Relaxed structures: P63/mmc Ti2GaN(0001) on Pnnm OsAs2(010)

2 cells of Ti2GaN(0001) on 1 of OsAs2(010), with [11-20] along [001]; the film is strained by +4.4% and +1.1% in the plane and −1.5% along its normal. The learned potential PET-MAD placed the film on the substrate, for up to three pairs of terminations. DFT then relaxed up to 6 Å on each side of the interface, with the rest of the substrate held and the rest of the film rigid, and the same atoms of each slab alone.

The interface (16 As, 4 Ga, 4 N, 8 Os and 8 Ti atoms), relaxed in r2SCAN+rVV10:
40
Lattice="3.0274 0 0 0 5.4111 0 0 0 50.4" pbc="T T F"
As 3.026 4.473 7.268
Os 1.51 2.79 8.284
As 0.002 0.958 8.968
As 1.516 3.623 10.456
Os 0.001 0.006 11.264
As 1.515 1.75 12.099
As 0 4.488 13.522
Os 1.514 2.706 14.351
As 0 0.923 15.18
As 1.514 3.629 16.621
Os 0 0 17.45
As 1.514 1.782 18.278
As 0 4.488 19.719
Os 1.514 2.706 20.548
As 0 0.923 21.377
As 1.514 3.629 22.817
Os 0 0 23.646
As 1.514 1.782 24.475
As 0 4.485 25.902
Os 1.514 2.709 26.74
As 0 0.915 27.582
As 1.514 3.728 28.959
Os 0.001 5.386 29.952
As 1.514 1.876 30.489
Ti 1.514 4.132 32.232
Ti 0.001 1.372 32.449
N 0.001 3.213 33.427
N 1.515 0.447 33.488
Ti 1.515 2.311 34.583
Ti 0.001 4.965 34.566
Ga 0.001 1.355 36.696
Ga 1.514 4.061 36.696
Ti 1.516 2.27 38.811
Ti 0.002 4.975 38.811
N 1.517 0.464 39.93
N 0.003 3.17 39.93
Ti 0.006 1.369 41.053
Ti 1.52 4.074 41.053
Ga 1.526 2.282 43.185
Ga 0.012 4.987 43.185

The slab of Pnnm OsAs2(010) alone (16 As and 8 Os atoms), relaxed in r2SCAN+rVV10:
24
Lattice="3.0274 0 0 0 5.4111 0 0 0 38.4" pbc="T T F"
As 3.026 4.473 7.468
Os 1.51 2.79 8.484
As 0.002 0.958 9.168
As 1.516 3.623 10.656
Os 0.001 0.006 11.463
As 1.515 1.75 12.299
As 0 4.488 13.722
Os 1.514 2.706 14.551
As 0 0.923 15.38
As 1.514 3.629 16.821
Os 0 0 17.649
As 1.514 1.782 18.478
As 0 4.488 19.919
Os 1.514 2.706 20.748
As 0 0.923 21.577
As 1.514 3.629 23.017
Os 0 0 23.846
As 1.514 1.782 24.675
As 0.002 4.467 26.11
Os 1.515 2.703 26.942
As 0.002 0.922 27.758
As 1.516 3.627 29.247
Os 0.002 0.069 29.915
As 1.515 1.759 30.953

The strained slab of P63/mmc Ti2GaN(0001) alone (4 Ga, 4 N and 8 Ti atoms), relaxed in r2SCAN+rVV10:
16
Lattice="3.0274 0 0 0 5.4111 0 0 0 24" pbc="T T F"
Ti 0.005 1.381 6.575
Ti 1.519 4.087 6.575
N 1.519 0.479 7.664
N 0.006 3.184 7.664
Ti 1.52 2.282 8.787
Ti 0.006 4.988 8.787
Ga 0.007 1.368 10.916
Ga 1.521 4.073 10.916
Ti 1.522 2.283 13.031
Ti 0.009 4.988 13.031
N 1.523 0.477 14.15
N 0.01 3.183 14.15
Ti 0.013 1.381 15.273
Ti 1.526 4.087 15.273
Ga 1.533 2.295 17.405
Ga 0.019 5 17.405
